Relaxed point defects in FeCo2Sn3 (Pmma)

Each is one defect in a periodic cell, named by the atoms that it adds and removes. Nearby atoms may have rearranged, and its site needn't be the most stable one. Unless it was free, the lattice is the bulk crystal's, which may come from another functional.

One Fe vacancy (Co16Fe7Sn24, net moment 3.3 μB), relaxed in r2SCAN:
47
Lattice="-5.2049 -8.7458 0 -5.2049 8.7458 0 5.2049 0 -9.2365" pbc="T T T"
Fe -2.589 0 -9.172
Sn -3.968 -2.111 -8.459
Sn -3.968 2.111 -8.459
Sn 1.325 -2.181 -8.437
Sn 1.325 2.181 -8.437
Co 1.308 -4.382 -7.025
Sn -6.462 0 -6.974
Co -3.843 0 -6.971
Co 1.266 0 -6.996
Co 1.308 4.382 -7.025
Sn -1.302 -4.356 -6.853
Sn -1.302 4.356 -6.853
Sn -1.281 0 -6.817
Sn -3.9 -2.188 -5.422
Sn 1.305 -2.183 -5.399
Sn -3.9 2.188 -5.422
Sn 1.305 2.183 -5.399
Co -5.225 0 -4.666
Co -2.602 -4.37 -4.618
Co 0 -4.373 -4.618
Co -2.602 0 -4.618
Co 0.02 0 -4.57
Co 2.602 0 -4.618
Co -2.602 4.37 -4.618
Co 0 4.373 -4.618
Sn -6.509 -2.183 -3.838
Sn -1.305 -2.188 -3.815
Sn -6.509 2.183 -3.838
Sn -1.305 2.188 -3.815
Sn -3.903 -4.356 -2.383
Sn -3.924 0 -2.419
Sn -3.903 4.356 -2.383
Co -1.361 0 -2.266
Sn 1.257 0 -2.263
Co -6.513 -4.382 -2.211
Co -6.471 0 -2.241
Co -6.513 4.382 -2.211
Sn -6.53 -2.181 -0.8
Sn -1.237 -2.111 -0.777
Sn -1.237 2.111 -0.777
Sn -6.53 2.181 -0.8
Fe -2.616 0 -0.065
Fe -5.205 -4.386 0
Fe -2.602 -4.373 0
Fe -5.205 0 0
Fe -5.205 4.386 0
Fe -2.602 4.373 0

One Co vacancy (Co15Fe8Sn24, net moment 2.3 μB), relaxed in r2SCAN:
47
Lattice="-5.2049 -8.7458 0 -5.2049 8.7458 0 5.2049 0 -9.2365" pbc="T T T"
Fe 0.012 0 -9.218
Sn -3.907 -2.187 -8.419
Sn 1.307 -2.193 -8.434
Sn -3.907 2.187 -8.419
Sn 1.307 2.193 -8.434
Co 1.313 -4.362 -6.995
Co -3.908 0 -7.021
Co 1.283 0 -7.012
Co 1.313 4.362 -6.995
Sn -1.299 -4.361 -6.854
Sn -1.299 4.361 -6.854
Sn -6.46 0 -6.778
Sn -1.318 0 -6.839
Sn 1.296 -2.2 -5.396
Sn -3.926 -2.133 -5.382
Sn -3.926 2.133 -5.382
Sn 1.296 2.2 -5.396
Co -2.602 -4.373 -4.618
Co -5.205 -4.317 -4.618
Co -2.583 0 -4.588
Co 0 0 -4.618
Co 2.583 0 -4.648
Co -5.205 4.317 -4.618
Co -2.602 4.373 -4.618
Sn -6.484 -2.133 -3.854
Sn -6.484 2.133 -3.854
Sn -1.296 -2.2 -3.84
Sn -1.296 2.2 -3.84
Sn -3.95 0 -2.458
Sn -3.905 -4.385 -2.382
Sn 1.318 0 -2.398
Sn -3.905 4.385 -2.382
Co -6.518 -4.384 -2.242
Co -6.502 0 -2.215
Co -1.283 0 -2.224
Co -6.518 4.384 -2.242
Sn -6.503 -2.187 -0.817
Sn -1.307 -2.193 -0.802
Sn -6.503 2.187 -0.817
Sn -1.307 2.193 -0.802
Fe -7.807 -4.367 0
Fe -5.205 -4.373 0
Fe -7.807 0 0
Fe -2.602 0 0
Fe -0.012 0 -0.018
Fe -7.807 4.367 0
Fe -5.205 4.373 0

One Sn vacancy (Co16Fe8Sn23, net moment 0.1 μB), relaxed in r2SCAN:
47
Lattice="-5.2049 -8.7458 0 -5.2049 8.7458 0 5.2049 0 -9.2365" pbc="T T T"
Fe 0.035 -4.385 -9.152
Fe -5.181 0.01 -9.189
Fe -2.64 0.043 -9.194
Sn 1.358 -2.236 -8.45
Sn 1.265 2.182 -8.482
Sn -3.926 -2.2 -8.435
Fe -3.98 2.326 -8.385
Co 1.235 -4.42 -7.003
Co -3.912 -0.013 -7.035
Co 1.293 0.005 -7.02
Sn -1.382 4.318 -6.994
Co 1.313 4.346 -7.016
Sn -1.324 -4.427 -6.84
Sn -1.301 0.026 -6.849
Sn -6.518 0.052 -6.845
Sn -3.915 2.153 -5.539
Sn -3.918 -2.205 -5.399
Sn 1.293 -2.171 -5.416
Sn 1.296 2.179 -5.396
Co -2.606 4.366 -4.673
Co -2.624 -4.39 -4.581
Co -7.811 0.013 -4.583
Co -5.215 -0.009 -4.609
Co -2.612 -0.015 -4.613
Co -0.013 0.008 -4.59
Co -5.199 4.367 -4.633
Co -0.012 4.352 -4.62
Sn -6.514 -2.199 -3.824
Sn -1.305 -2.196 -3.811
Sn -6.476 2.19 -3.767
Sn -1.337 2.189 -3.815
Sn -3.919 0.046 -2.392
Sn -3.894 4.335 -2.419
Sn 1.284 0.009 -2.342
Co -6.442 4.371 -2.261
Co -6.547 -4.376 -2.226
Sn -3.849 -4.402 -2.247
Co -6.506 0.034 -2.166
Co -1.33 -0.012 -2.185
Sn -1.366 -2.264 -0.759
Sn -6.489 -2.192 -0.77
Sn -1.154 2.196 -0.724
Sn -6.866 2.378 -0.623
Fe -5.19 4.36 -0.06
Fe -5.253 0.04 -0.032
Fe -2.601 0.002 -0.025
Fe -2.612 4.36 -0.018
